Relaxed point defects in Cu2ZnSiTeS3 (P1)

Each is one defect in a periodic cell, named by the atoms that it adds and removes. Nearby atoms may have rearranged, and its site needn't be the most stable one. Unless it was free, the lattice is the bulk crystal's, which may come from another functional.

Zn in place of one S atom (Cu12S17Si6Te6Zn7, charge -3, atomic moments summing to 0.6 μB), loosely relaxed in r2SCAN+rVV10:
48
Lattice="2.7216 8.1204 5.2649 -2.7951 -8.1924 5.415 10.8352 0.0659 -0.076" pbc="T T T"
S 9.324 -1.145 1.118
S 4.123 -1.323 1.281
Te 1.592 1.645 1.26
Te 6.364 1.75 1.48
Cu -0.363 -2.558 2.648
Cu 10.693 2.906 2.639
Zn 7.966 0.053 2.706
Zn 2.899 0.023 2.758
Cu 5.26 -2.536 2.873
Cu 4.844 3.006 3.376
S 1.142 -1.217 3.777
S -1.293 -4.195 3.926
S 4.17 -4.249 3.905
S 9.57 1.331 3.904
S 11.987 4.3 3.985
S 6.757 -1.322 4.093
S 6.744 4.199 4.145
S 4.235 1.051 4.304
Cu 2.028 -3.308 4.475
Si 0.349 -5.207 5.011
Cu 2.71 2.664 5.05
Cu 8.194 2.698 5.126
Si 10.834 5.689 5.135
Cu 8.085 -2.866 5.184
Si 0.048 -0.008 5.191
Si 5.445 -5.508 5.254
Si 5.589 5.594 5.311
Cu -2.769 -8.145 5.416
Si 5.583 -0.208 5.691
Te 3.395 -2 6.44
S 1.374 1.215 6.366
S 6.674 -4.121 6.522
S 7.045 1.295 6.454
Te 9.513 4.226 6.62
Zn 1.721 -4.081 6.703
Te 9.74 -1.55 6.65
Te 4.092 4.115 6.673
Zn 11.022 2.507 7.843
Zn 5.295 -2.837 7.937
Cu 2.527 -0.141 7.931
Zn 5.663 2.36 7.913
Cu 8.152 -0.005 7.988
Zn 0.424 -3.313 8.56
S 3.942 1.252 9.062
S 9.586 1.343 9.17
S 6.721 -1.342 9.254
S 1.423 -1.405 9.575
Cu 5.261 -0.029 10.501

Zn in place of one S atom (Cu12S17Si6Te6Zn7, charge -5, atomic moments summing to 0.5 μB), loosely relaxed in r2SCAN+rVV10:
48
Lattice="2.7216 8.1204 5.2649 -2.7951 -8.1924 5.415 10.8352 0.0659 -0.076" pbc="T T T"
Te 1.33 1.374 1.244
S 4.242 -1.48 1.463
Te 6.662 1.575 1.465
Zn 8.336 -0.191 2.423
Cu 10.498 2.807 2.546
Cu -0.198 -2.602 2.672
Zn 2.867 -0.116 2.736
Cu 5.467 -2.685 2.945
Cu 4.881 3.21 3.197
Zn 3.078 4.972 3.23
S 11.789 4.185 3.788
S 1.213 -1.318 3.936
S 7.021 -1.334 3.879
S 9.528 1.236 3.868
S 4.286 1.121 4.032
S -1.246 -4.084 4.089
S 4.012 -4.002 4.112
S 6.841 3.97 4.203
Cu 2.872 2.866 4.745
Si 0.1 0.073 5.18
Si 10.808 5.459 5.165
Si 0.061 -5.367 5.259
Si 5.257 -5.265 5.344
Cu 2.471 -2.747 5.274
Cu 8.133 -2.744 5.277
Si 5.468 -0.405 5.295
Cu 8.076 2.353 5.265
Si 5.722 5.57 5.26
Cu 8.003 8.097 5.256
S 1.435 1.463 6.008
S 12.248 6.691 6.157
S 1.23 -4.208 6.496
S 6.588 -4.019 6.523
S 6.67 1.105 6.562
Te 4.141 4.075 6.628
Te 9.657 -1.28 6.739
Te 9.54 3.929 6.696
Te 3.441 -1.348 7.172
Zn 5.56 2.504 8.041
Zn 5.251 -2.88 8.141
Cu 7.861 -0.059 8.096
Cu 2.018 0.635 8.075
Zn 11.161 2.39 8.107
Zn 1.601 -1.384 9.251
S 3.935 1.372 9.317
S 9.015 1.563 9.318
S 6.664 -1.456 9.443
Cu 0.173 0.444 9.729

Zn in place of one Te atom (Cu12S18Si6Te5Zn7, charge +2), loosely relaxed in r2SCAN+rVV10:
48
Lattice="2.7216 8.1204 5.2649 -2.7951 -8.1924 5.415 10.8352 0.0659 -0.076" pbc="T T T"
S 9.454 -1.404 1.218
S 4.02 -1.289 1.208
Zn 1.071 1.54 1.152
Te 6.795 1.492 1.319
Zn 8.207 -0.116 2.714
Cu -0.154 -2.609 2.84
Cu 5.211 -2.474 2.771
Cu 5.281 2.929 2.768
Cu 10.582 2.93 2.801
Zn 2.924 -0.246 2.911
S 12.144 4.183 3.928
S 1.249 -1.296 4.047
S 6.669 -1.267 4.039
S 4.181 1.325 4.009
S 9.631 1.29 3.95
S 6.71 4.216 3.999
S -1.271 -4.153 4.095
S 4.183 -4.113 4.075
Cu 8.05 2.589 5.108
Cu 2.583 -2.858 5.24
Cu 8.037 -2.8 5.159
Cu 2.626 2.592 5.168
Si 5.517 5.542 5.239
Si 10.926 5.523 5.164
Si 0.017 -5.371 5.345
Si 5.483 -5.326 5.322
Si 0.117 0.063 5.321
Si 5.508 0.091 5.277
S 6.789 1.291 6.533
S 1.259 -4.152 6.615
S 6.81 -4.14 6.553
Te 9.45 -1.265 6.63
S 1.372 1.275 6.556
Te 4.071 4.103 6.645
Te 9.429 4.16 6.59
Te 4.032 -1.319 6.692
Zn 10.965 2.636 7.959
Zn 5.539 -2.849 8.102
Zn 5.566 2.576 8.066
Zn 0.086 -2.84 8.154
Cu 2.548 0.13 8.168
Cu 8.029 0.16 8.155
S 6.854 -1.399 9.372
S 3.945 1.439 9.397
S 9.464 1.475 9.377
S 1.403 -1.372 9.464
Cu 10.528 -0.198 10.44
Cu 5.292 -0.092 10.527

Zn in place of one Te atom (Cu12S18Si6Te5Zn7, charge -2), loosely relaxed in r2SCAN+rVV10:
48
Lattice="2.7216 8.1204 5.2649 -2.7951 -8.1924 5.415 10.8352 0.0659 -0.076" pbc="T T T"
Cu 0.137 0.097 0.247
S 3.823 -1.334 1.314
S 9.445 -1.199 1.275
Te 6.772 1.483 1.327
Zn 1.488 1.813 1.441
Zn 1.654 -0.479 2.049
Cu 5.256 -2.463 2.724
Cu -0.088 -2.465 2.785
Zn 8.179 -0.119 2.793
Cu 10.386 2.838 2.844
Cu 5.286 2.949 2.765
S 1.7 3.149 3.334
S 4.255 -4.144 4.003
S -1.223 -4.017 4.035
S 4.335 1.219 3.963
S 6.74 4.236 3.975
S 6.706 -1.317 4.118
S 9.505 1.258 4.129
S 1.279 -1.271 4.188
Si 11.199 5.707 4.928
Cu 2.792 -2.801 5.176
Cu 8.079 -2.813 5.248
Cu 2.695 2.268 5.164
Cu 8.059 2.748 5.235
Si 5.511 5.508 5.2
Cu 7.876 8.09 5.212
Si 5.491 -5.357 5.319
Si 0.039 -5.267 5.349
Si 5.576 0.152 5.266
Si 0.044 0.015 5.405
S 1.444 -4.044 6.476
Te 9.576 4.334 6.503
S 6.732 -4.136 6.605
S 1.295 1.245 6.644
S 6.826 1.355 6.578
Te 3.977 4.057 6.573
Te 4.076 -1.243 6.692
Te 9.444 -1.324 6.811
Zn 10.915 2.768 7.994
Zn 5.499 2.577 8.061
Zn 0.05 -3.135 8.164
Zn 5.573 -2.713 8.153
Cu 2.482 0.056 8.229
Cu 7.994 0.23 8.224
S 3.923 1.46 9.359
S 9.539 1.477 9.446
S 1.321 -1.499 9.452
S 6.718 -1.212 9.464

Zn in place of one Te atom (Cu12S18Si6Te5Zn7, charge -4), loosely relaxed in r2SCAN+rVV10:
48
Lattice="2.7216 8.1204 5.2649 -2.7951 -8.1924 5.415 10.8352 0.0659 -0.076" pbc="T T T"
Cu 10.919 0.554 0.742
S 3.869 -1.483 1.247
Te 6.721 1.456 1.339
S 9.501 -1.141 1.373
Zn 1.804 1.985 1.753
Zn 1.993 -0.313 2.176
Cu 10.388 2.43 2.485
Cu 5.074 2.922 2.689
Cu -0.129 -2.603 2.76
Cu 5.315 -2.495 2.769
Zn 8.147 -0.141 2.854
S 3.607 1.249 3.279
S 1.302 3.653 3.389
S 6.707 4.082 3.939
S 4.217 -4.145 4.009
S -1.24 -4.12 4.065
S 1.207 -1.334 4.122
S 6.725 -1.329 4.164
S 9.486 1.283 4.167
Cu 2.501 2.381 4.921
Si 11.309 5.687 5.035
Cu 2.872 -2.648 5.147
Si 5.499 5.397 5.146
Si 5.702 0.513 5.152
Cu 7.917 8.005 5.185
Si 5.441 -5.363 5.323
Cu 8.058 -2.865 5.256
Cu 8.011 2.706 5.335
Si 0.088 -5.276 5.394
Si 0.039 -0.003 5.365
S 1.504 -3.948 6.382
Te 3.947 3.942 6.49
Te 9.632 4.297 6.531
S 6.659 -4.155 6.602
Te 4.175 -1.096 6.613
S 1.309 1.241 6.574
Te 9.473 -1.347 6.784
S 7.024 1.316 6.86
Zn 5.511 2.532 8.04
Zn 10.897 2.668 8.02
Zn 0.187 -3.106 8.113
Zn 5.481 -2.72 8.107
Cu 2.525 0.038 8.175
Cu 8.147 0.111 8.407
S 1.401 -1.548 9.424
S 3.94 1.431 9.385
S 6.772 -1.354 9.488
S 9.58 1.458 9.588

Zn in place of one Te atom (Cu12S18Si6Te5Zn7, charge -3, atomic moments summing to 0.5 μB), loosely relaxed in r2SCAN+rVV10:
48
Lattice="2.7216 8.1204 5.2649 -2.7951 -8.1924 5.415 10.8352 0.0659 -0.076" pbc="T T T"
Cu 0.1 0.143 0.38
S 3.923 -1.43 1.283
S 9.445 -1.198 1.299
Te 6.764 1.48 1.31
Zn 1.442 1.827 1.439
Zn 1.889 -0.37 2.062
Cu 5.319 -2.534 2.747
Cu 10.362 2.733 2.661
Cu -0.075 -2.463 2.787
Zn 8.187 -0.096 2.803
Cu 5.262 2.937 2.751
S 1.622 3.189 3.349
S 4.198 -4.128 4.002
S -1.187 -4.024 4.047
S 4.312 1.219 3.958
S 6.745 4.202 3.961
S 6.712 -1.306 4.127
S 9.518 1.268 4.132
S 1.283 -1.255 4.163
Si 11.244 5.707 4.929
Cu 2.663 2.289 5.141
Cu 2.752 -2.765 5.187
Cu 8.096 -2.834 5.248
Cu 8.077 2.742 5.233
Si 5.529 5.479 5.194
Cu 7.898 8.071 5.195
Si 5.464 -5.339 5.29
Si 5.555 0.157 5.261
Si 0.041 -5.307 5.423
Si 0.055 0.012 5.397
S 1.439 -4.024 6.503
Te 9.626 4.299 6.493
S 6.664 -4.09 6.574
S 1.298 1.243 6.649
S 6.808 1.364 6.556
Te 3.971 4.062 6.557
Te 4.051 -1.216 6.705
Te 9.449 -1.318 6.806
Zn 5.466 2.575 8.047
Zn 10.936 2.763 8.045
Zn 5.539 -2.715 8.146
Zn 0.042 -3.132 8.213
Cu 7.957 0.232 8.192
Cu 2.464 0.078 8.268
S 6.732 -1.237 9.443
S 3.934 1.458 9.381
S 9.475 1.487 9.413
S 1.335 -1.499 9.488

Zn in place of one Cu atom (Cu11S18Si6Te6Zn7, charge +1), loosely relaxed in r2SCAN+rVV10:
48
Lattice="2.7216 8.1204 5.2649 -2.7951 -8.1924 5.415 10.8352 0.0659 -0.076" pbc="T T T"
S 4.004 -1.428 1.215
S 9.464 -1.366 1.155
Te 1.339 1.409 1.319
Te 6.811 1.479 1.34
Zn 8.269 -0.154 2.742
Cu 10.67 2.895 2.711
Cu -0.197 -2.589 2.832
Cu 5.24 -2.569 2.786
Zn 2.788 -0.114 2.767
Cu 5.23 2.873 2.76
S 12.1 4.196 3.922
S 4.118 -4.126 4.039
S 1.236 -1.302 4.049
S 6.652 -1.272 4.008
S 4.155 1.295 4.008
S 9.579 1.327 3.971
S 6.693 4.154 3.963
S -1.292 -4.172 4.075
Cu 8.016 2.602 5.126
Si 5.461 -5.338 5.236
Cu 2.561 -2.849 5.208
Cu 7.982 -2.825 5.166
Si 5.479 0.08 5.236
Cu 2.585 2.573 5.167
Si 5.483 5.482 5.168
Si 10.946 5.523 5.18
Si 0.013 -5.36 5.334
Si 0.061 0.046 5.283
S 6.697 -4.146 6.524
S 1.317 1.255 6.538
S 6.739 1.288 6.49
S 1.288 -4.167 6.574
Te 9.426 -1.3 6.623
Te 4.025 4.108 6.623
Te 9.452 4.134 6.578
Te 4.011 -1.324 6.659
Zn 5.463 -2.895 8.05
Zn 5.533 2.574 7.997
Zn 10.927 2.578 7.993
Zn 0.059 -2.908 8.116
Cu 2.505 0.089 8.116
Cu 7.923 0.131 8.07
S 6.822 -1.443 9.327
S 3.926 1.416 9.322
S 9.349 1.42 9.296
S 1.394 -1.464 9.374
Cu 10.671 -0.126 10.468
Zn 5.269 -0.123 10.561

Zn in place of one Si atom (Cu12S18Si5Te6Zn7, charge -2), loosely relaxed in r2SCAN+rVV10:
48
Lattice="2.7216 8.1204 5.2649 -2.7951 -8.1924 5.415 10.8352 0.0659 -0.076" pbc="T T T"
S 9.439 -1.377 1.173
Te 6.778 1.43 1.236
S 4.142 -1.347 1.335
Te 1.339 1.385 1.337
Zn 2.889 -0.144 2.739
Zn 8.224 -0.093 2.694
Cu 5.28 2.848 2.721
Cu 10.685 2.906 2.696
Cu -0.186 -2.621 2.837
Cu 5.274 -2.564 2.846
S 6.781 4.049 3.906
S 12.107 4.215 3.909
S 1.246 -1.296 4.036
S 6.681 -1.228 4.044
S 4.164 1.331 4.036
S 9.583 1.324 3.956
S -1.311 -4.189 4.1
S 4.124 -4.128 4.053
Cu 8.017 2.572 5.12
Cu 8.043 7.994 5.123
Cu 2.558 -2.849 5.228
Cu 7.977 -2.824 5.157
Cu 2.594 2.616 5.196
Si 10.926 5.535 5.156
Zn 5.564 5.55 5.178
Si 0.012 -5.408 5.326
Si 5.442 -5.341 5.263
Si 0.061 0.036 5.255
Si 5.479 0.111 5.258
S 6.707 -4.137 6.505
S 1.3 1.267 6.488
S 6.729 1.298 6.541
S 1.259 -4.181 6.578
Te 9.401 -1.288 6.587
Te 4.017 4.105 6.641
Te 9.454 4.134 6.588
Te 4.015 -1.311 6.672
Zn 5.429 2.585 8.041
Zn 10.938 2.573 7.983
Zn 5.446 -2.955 8.089
Zn 0.083 -2.834 8.123
Cu 2.463 0.126 8.103
Cu 7.918 0.109 8.098
S 6.802 -1.465 9.334
S 1.301 -1.367 9.32
S 9.342 1.439 9.296
S 3.916 1.361 9.379
Cu 10.622 -0.127 10.455

Zn in place of one Si atom (Cu12S18Si5Te6Zn7, charge -1, atomic moments summing to 0.8 μB), loosely relaxed in r2SCAN+rVV10:
48
Lattice="2.7216 8.1204 5.2649 -2.7951 -8.1924 5.415 10.8352 0.0659 -0.076" pbc="T T T"
S 9.439 -1.375 1.18
Te 6.775 1.415 1.228
S 4.134 -1.352 1.342
Te 1.344 1.375 1.339
Zn 8.229 -0.089 2.696
Cu 5.302 2.833 2.721
Cu 10.708 2.904 2.705
Cu -0.18 -2.629 2.841
Cu 5.289 -2.56 2.841
Zn 2.888 -0.136 2.756
S 6.79 4.051 3.898
S 12.116 4.224 3.922
S 4.121 -4.126 4.044
S 1.248 -1.305 4.038
S 6.683 -1.23 4.04
S 4.171 1.342 4.045
S 9.585 1.328 3.962
S -1.317 -4.19 4.096
Cu 8.017 2.588 5.117
Cu 8.01 7.99 5.127
Cu 2.556 -2.857 5.23
Cu 7.969 -2.823 5.156
Cu 2.579 2.617 5.193
Zn 5.559 5.546 5.154
Si 10.922 5.552 5.158
Si 0.01 -5.406 5.328
Si 5.441 -5.339 5.263
Si 0.054 0.02 5.255
Si 5.478 0.101 5.268
S 6.713 -4.144 6.513
S 1.288 1.264 6.492
S 6.735 1.302 6.531
S 1.263 -4.184 6.586
Te 9.392 -1.294 6.591
Te 4.016 4.109 6.631
Te 9.453 4.13 6.585
Te 4.01 -1.316 6.68
Zn 5.434 2.576 8.028
Zn 10.926 2.563 7.993
Zn 5.46 -2.943 8.084
Zn 0.08 -2.837 8.113
Cu 2.458 0.135 8.097
Cu 7.926 0.122 8.091
S 1.293 -1.358 9.308
S 6.801 -1.449 9.332
S 9.342 1.433 9.306
S 3.918 1.368 9.372
Cu 10.628 -0.129 10.459

Si in place of one S atom (Cu12S17Si7Te6Zn6, charge -2), loosely relaxed in r2SCAN+rVV10:
48
Lattice="2.7216 8.1204 5.2649 -2.7951 -8.1924 5.415 10.8352 0.0659 -0.076" pbc="T T T"
S 9.444 -1.395 1.185
S 4.103 -1.442 1.288
Te 6.767 1.451 1.288
Te 1.339 1.439 1.357
Zn 2.834 -0.153 2.711
Zn 8.233 -0.138 2.686
Cu 10.604 2.908 2.701
Cu -0.161 -2.653 2.8
Cu 5.29 -2.606 2.828
Cu 5.266 2.89 2.773
S 9.557 1.302 3.949
S 12.04 4.209 3.884
S 1.234 -1.309 4.024
S 6.697 -1.274 4.009
S 4.174 1.27 4.006
S 6.734 4.119 4.033
S -1.283 -4.214 4.07
S 4.098 -4.101 4.064
Cu 2.626 2.658 5.092
Si 5.491 5.639 5.129
Cu 8.03 8.008 5.14
Cu 2.541 -2.835 5.249
Cu 8.003 -2.842 5.165
Si 5.485 0.03 5.247
Cu 8.03 2.569 5.161
Si 10.926 5.525 5.162
Si 0.051 -5.425 5.303
Si 5.418 -5.328 5.266
Si 0.048 0.029 5.259
S 1.311 1.329 6.402
S 6.662 -4.106 6.527
S 6.737 1.252 6.523
S 1.258 -4.203 6.552
Te 9.455 -1.334 6.6
Te 4.083 4.105 6.584
Te 9.484 4.095 6.613
Te 3.948 -1.264 6.705
Zn 10.96 2.492 8.019
Zn 5.502 2.575 8.024
Zn 5.401 -2.877 8.105
Cu 7.955 0.077 8.077
Cu 2.451 0.26 8.063
Zn 0.197 -2.913 8.243
Si 1.342 -1.249 9.311
S 3.977 1.383 9.334
S 9.322 1.429 9.34
S 6.797 -1.446 9.362
Cu 10.624 -0.118 10.508

Si in place of one S atom (Cu12S17Si7Te6Zn6, charge -1, atomic moments summing to 0.6 μB), loosely relaxed in r2SCAN+rVV10:
48
Lattice="2.7216 8.1204 5.2649 -2.7951 -8.1924 5.415 10.8352 0.0659 -0.076" pbc="T T T"
S 9.463 -1.382 1.126
S 4.128 -1.44 1.291
Te 1.356 1.404 1.33
Te 6.765 1.446 1.295
Zn 2.842 -0.168 2.724
Zn 8.232 -0.144 2.686
Cu 10.607 2.864 2.674
Cu -0.175 -2.634 2.792
Cu 5.266 2.885 2.781
Cu 5.293 -2.6 2.854
S 12.023 4.17 3.878
S 1.236 -1.314 4.025
S 6.674 -1.262 4.046
S 4.159 1.281 4.012
S 9.56 1.289 3.954
S 6.756 4.107 4.017
S -1.281 -4.191 4.071
S 4.088 -4.092 4.078
Cu 2.613 2.655 5.108
Si 10.916 5.517 5.146
Cu 8 -2.837 5.171
Cu 8.046 2.558 5.163
Si 5.572 5.581 5.162
Si 0.048 -5.402 5.304
Si 5.404 -5.324 5.274
Cu 2.517 -2.848 5.254
Si 0.05 0.02 5.264
Si 5.466 0.068 5.263
S 1.308 1.32 6.423
S 6.668 -4.117 6.523
S 6.727 1.268 6.529
S 1.246 -4.202 6.584
Te 9.45 -1.331 6.613
Te 4.085 4.119 6.586
Te 9.474 4.116 6.607
Te 3.945 -1.291 6.707
Zn 10.962 2.539 7.999
Zn 5.508 2.591 8.029
Zn 5.433 -2.881 8.096
Cu 7.946 0.082 8.066
Cu 2.454 0.26 8.087
Zn 0.131 -2.936 8.256
S 6.801 -1.443 9.35
Si 1.382 -1.315 9.316
S 3.978 1.4 9.342
S 9.298 1.475 9.294
Cu 10.624 -0.055 10.44
Cu 5.245 -0.18 10.548

Si in place of one Te atom (Cu12S18Si7Te5Zn6, charge -2), loosely relaxed in r2SCAN+rVV10:
48
Lattice="2.7216 8.1204 5.2649 -2.7951 -8.1924 5.415 10.8352 0.0659 -0.076" pbc="T T T"
S 9.495 -1.331 1.133
S 4.038 -1.427 1.208
Si 1.255 1.437 1.287
Te 6.769 1.439 1.275
Zn 2.662 0.1 2.481
Cu 10.846 2.779 2.582
Zn 8.279 -0.088 2.69
Cu 5.25 2.872 2.738
Cu -0.179 -2.569 2.837
Cu 5.247 -2.571 2.782
S 12.094 4.186 3.901
S 4.112 -4.118 4.043
S 1.268 -1.255 4.024
S 6.677 -1.249 4.003
S 4.164 1.283 3.987
S 9.59 1.353 3.971
S 6.713 4.149 3.964
S -1.263 -4.148 4.09
Cu 8.021 2.596 5.147
Cu 2.523 -2.838 5.208
Cu 7.995 -2.831 5.164
Si 5.477 0.102 5.219
Cu 2.591 2.564 5.154
Si 5.53 5.502 5.196
Si 10.97 5.554 5.158
Si 5.445 -5.335 5.262
Si 0.071 0.042 5.254
Cu -2.747 -8.165 5.402
Si -0.139 -5.519 5.487
S 6.694 -4.141 6.532
S 1.311 1.251 6.541
S 6.721 1.295 6.513
S 1.27 -4.191 6.554
Te 4.003 -1.314 6.644
Te 9.44 -1.291 6.636
Te 4.045 4.101 6.623
Te 9.49 4.139 6.575
Zn 10.97 2.608 8.05
Zn 0.098 -2.956 8.105
Zn 5.479 -2.869 8.056
Cu 7.92 0.132 8.09
Zn 5.463 2.528 8.087
Cu 2.503 0.097 8.155
S 9.335 1.449 9.299
S 1.397 -1.496 9.392
S 6.812 -1.439 9.351
S 3.912 1.398 9.381
Cu 5.219 -0.164 10.504

Si in place of one Te atom (Cu12S18Si7Te5Zn6, charge -1, atomic moments summing to 0.6 μB), loosely relaxed in r2SCAN+rVV10:
48
Lattice="2.7216 8.1204 5.2649 -2.7951 -8.1924 5.415 10.8352 0.0659 -0.076" pbc="T T T"
S 9.472 -1.381 1.113
S 4.041 -1.4 1.229
Si 1.31 1.426 1.281
Te 6.773 1.442 1.28
Zn 2.707 0.101 2.542
Cu 10.757 2.754 2.555
Zn 8.254 -0.13 2.678
Cu 5.262 2.883 2.741
Cu -0.167 -2.569 2.825
Cu 5.241 -2.575 2.789
S 12.102 4.148 3.868
S 4.11 -4.121 4.049
S 1.274 -1.262 4.018
S 6.671 -1.267 4.014
S 4.181 1.295 3.997
S 9.582 1.313 3.955
S 6.697 4.176 3.972
S -1.258 -4.144 4.076
Cu 8.02 2.589 5.133
Si 10.941 5.509 5.127
Cu 2.515 -2.845 5.209
Cu 8.015 -2.832 5.164
Si 5.477 0.089 5.23
Cu 2.6 2.562 5.151
Si 5.532 5.527 5.22
Cu 8.008 -8.079 5.346
Si 5.44 -5.338 5.262
Si 0.083 0.031 5.254
Si -0.093 -5.472 5.439
S 6.702 -4.14 6.521
S 1.317 1.252 6.532
S 6.721 1.294 6.513
S 1.257 -4.171 6.584
Te 9.445 -1.288 6.631
Te 4.043 4.102 6.617
Te 9.474 4.121 6.576
Te 3.995 -1.322 6.651
Zn 10.975 2.609 8.028
Zn 0.1 -2.896 8.14
Zn 5.475 -2.87 8.057
Cu 2.504 0.105 8.145
Cu 7.934 0.135 8.084
Zn 5.465 2.54 8.077
S 6.821 -1.447 9.333
S 9.348 1.455 9.3
S 3.913 1.398 9.389
S 1.389 -1.423 9.451
Cu 5.243 -0.169 10.51

Si in place of one Cu atom (Cu11S18Si7Te6Zn6, charge +3), loosely relaxed in r2SCAN+rVV10:
48
Lattice="2.7216 8.1204 5.2649 -2.7951 -8.1924 5.415 10.8352 0.0659 -0.076" pbc="T T T"
S 9.434 -1.352 1.147
S 4.027 -1.467 1.173
Te 6.823 1.342 1.257
Te 1.315 1.407 1.344
Si 5.372 2.789 2.642
Zn 2.749 -0.215 2.663
Cu 10.66 2.906 2.726
Cu 5.205 -2.58 2.794
Cu -0.211 -2.541 2.836
Zn 8.329 -0.225 2.836
S 4.206 1.404 3.924
S 6.638 4.083 3.884
S 12.062 4.201 3.945
S 6.644 -1.296 4.003
S 9.611 1.309 3.964
S -1.245 -4.158 4.113
S 4.071 -4.106 4.066
S 1.27 -1.332 4.089
Cu 2.58 2.601 5.135
Cu 8.052 2.605 5.074
Si 5.47 -5.266 5.218
Cu 7.997 -2.835 5.168
Si 5.376 5.529 5.241
Si 10.889 5.547 5.173
Si 0.003 -5.48 5.285
Cu 2.56 -2.865 5.292
Si 0.09 0.048 5.303
Si 5.586 0.084 5.263
S 6.714 -4.14 6.531
S 1.334 1.287 6.533
S 6.792 1.323 6.49
Te 9.43 -1.298 6.61
Te 3.993 -1.224 6.63
Te 3.979 4.092 6.644
Te 9.417 4.137 6.577
S 1.31 -4.197 6.716
Zn 5.531 -2.786 7.955
Zn 5.526 2.567 8.003
Zn 10.931 2.616 7.996
Cu 7.93 0.122 8.085
Cu 2.495 0.152 8.143
Zn -0.03 -2.826 8.232
S 6.781 -1.417 9.344
S 3.979 1.392 9.345
S 9.321 1.449 9.31
S 1.388 -1.417 9.381
Cu 5.188 -0.198 10.496
Cu 10.638 -0.104 10.469

Si in place of one Cu atom (Cu11S18Si7Te6Zn6, charge +2, atomic moments summing to 0.6 μB), loosely relaxed in r2SCAN+rVV10:
48
Lattice="2.7216 8.1204 5.2649 -2.7951 -8.1924 5.415 10.8352 0.0659 -0.076" pbc="T T T"
S 4.05 -1.435 1.197
S 9.434 -1.327 1.162
Te 1.348 1.429 1.31
Te 6.707 1.49 1.347
Zn 2.76 -0.199 2.669
Cu 10.681 2.904 2.716
Cu -0.212 -2.577 2.793
Cu 5.23 -2.583 2.793
Zn 8.25 -0.14 2.775
Si 5.177 2.967 2.807
S 12.089 4.204 3.939
S -1.293 -4.174 4.041
S 4.097 -4.124 4.033
S 1.239 -1.317 4.033
S 6.674 -1.32 4.01
S 4.161 1.213 4.024
S 9.599 1.32 3.956
S 6.782 4.15 3.986
Cu 2.588 2.556 5.144
Cu 8.065 2.576 5.136
Si 0.002 -5.429 5.226
Cu 2.586 -2.82 5.182
Cu 8.021 -2.845 5.166
Si 5.474 5.521 5.225
Si 10.921 5.554 5.178
Si 5.447 -5.266 5.266
Si 0.07 0.035 5.277
Si 5.553 0.005 5.281
S 1.249 -4.117 6.477
S 6.719 -4.121 6.544
S 1.315 1.253 6.53
S 6.76 1.281 6.494
Te 9.42 -1.286 6.618
Te 4.016 4.091 6.604
Te 9.453 4.134 6.588
Te 3.998 -1.317 6.67
Zn 5.565 -2.792 8.044
Zn 5.512 2.548 8.004
Zn 10.901 2.557 7.999
Zn 0.014 -2.882 8.148
Cu 2.487 0.109 8.116
Cu 7.933 0.133 8.096
S 3.954 1.377 9.312
S 1.409 -1.474 9.366
S 6.807 -1.382 9.39
S 9.302 1.439 9.359
Cu 5.212 -0.131 10.544
Cu 10.681 -0.123 10.473

Si in place of one Zn atom (Cu12S18Si7Te6Zn5, charge +2), loosely relaxed in r2SCAN+rVV10:
48
Lattice="2.7216 8.1204 5.2649 -2.7951 -8.1924 5.415 10.8352 0.0659 -0.076" pbc="T T T"
S 4.024 -1.431 1.146
S 9.469 -1.329 1.167
Te 1.339 1.334 1.304
Te 6.731 1.455 1.275
Zn 2.851 -0.187 2.737
Zn 8.205 -0.075 2.708
Cu 10.758 2.874 2.696
Cu -0.183 -2.574 2.816
Cu 5.223 -2.57 2.783
Cu 5.249 2.868 2.767
S 12.211 4.264 3.845
S 6.673 -1.283 4.029
S 4.172 1.259 3.994
S 9.603 1.327 3.974
S 6.707 4.123 3.963
S -1.293 -4.125 4.097
S 4.1 -4.105 4.068
S 1.261 -1.323 4.062
Cu 2.638 2.568 5.12
Cu 8.036 2.593 5.147
Cu 7.961 -2.842 5.199
Si 0.131 0.079 5.245
Si 5.528 5.405 5.213
Si 10.922 5.627 5.177
Si -0.044 -5.398 5.309
Si 5.432 -5.333 5.291
Cu 2.559 -2.862 5.282
Si 5.49 0.07 5.252
S 1.33 1.301 6.522
S 6.753 1.286 6.506
S 6.702 -4.155 6.57
Te 9.418 -1.273 6.639
Te 4.014 4.082 6.635
Te 9.488 4.155 6.551
S 1.209 -4.113 6.701
Te 4.012 -1.309 6.694
Zn 5.524 2.547 8.048
Zn 10.927 2.618 8.011
Zn 5.476 -2.882 8.078
Si 0.003 -2.85 8.07
Cu 2.474 0.122 8.117
Cu 7.9 0.153 8.124
S 1.301 -1.545 9.286
S 6.804 -1.421 9.335
S 9.339 1.467 9.3
S 3.911 1.415 9.369
Cu 10.639 -0.132 10.404
Cu 5.235 -0.157 10.503

Si in place of one Zn atom (Cu12S18Si7Te6Zn5, charge +1, atomic moments summing to 0.7 μB), loosely relaxed in r2SCAN+rVV10:
48
Lattice="2.7216 8.1204 5.2649 -2.7951 -8.1924 5.415 10.8352 0.0659 -0.076" pbc="T T T"
S 4.052 -1.378 1.22
S 9.419 -1.323 1.168
Te 1.385 1.452 1.311
Te 6.694 1.542 1.37
Zn 2.842 -0.099 2.747
Zn 8.19 -0.073 2.71
Cu 10.653 2.848 2.748
Cu -0.225 -2.584 2.788
Cu 5.24 -2.534 2.828
Cu 4.987 3.147 2.771
S -1.337 -4.162 4.017
S 4.16 -4.175 3.992
S 1.225 -1.279 3.983
S 4.187 1.312 4.016
S 9.566 1.277 4.034
S 6.659 4.183 3.964
S 12.036 4.225 3.972
S 6.711 -1.297 4.065
Cu 2.67 -2.777 5.015
Cu 7.986 2.625 5.121
Si 0.004 -5.392 5.185
Si 5.514 0.072 5.243
Cu 2.583 2.596 5.168
Si 5.531 5.517 5.248
Si 10.86 5.607 5.193
Si 5.431 -5.364 5.301
Cu 8.045 -2.845 5.254
Si 0.086 -0.002 5.302
S 1.322 -4.093 6.275
S 6.798 1.24 6.508
S 1.3 1.264 6.535
S 6.695 -4.16 6.565
Te 4.007 -1.337 6.626
Te 4.042 4.103 6.641
Te 9.413 4.157 6.572
Te 9.577 -1.456 6.774
Zn 5.528 2.5 8.008
Zn 10.86 2.583 7.976
Zn 5.479 -2.862 8.079
Cu 7.984 0.049 8.076
Cu 2.471 0.063 8.075
Si 0.297 -3.191 8.26
S 3.911 1.349 9.286
S 9.331 1.418 9.326
S 1.365 -1.454 9.398
S 6.76 -1.388 9.364
Cu 10.672 -0.093 10.494
Cu 5.249 -0.094 10.554
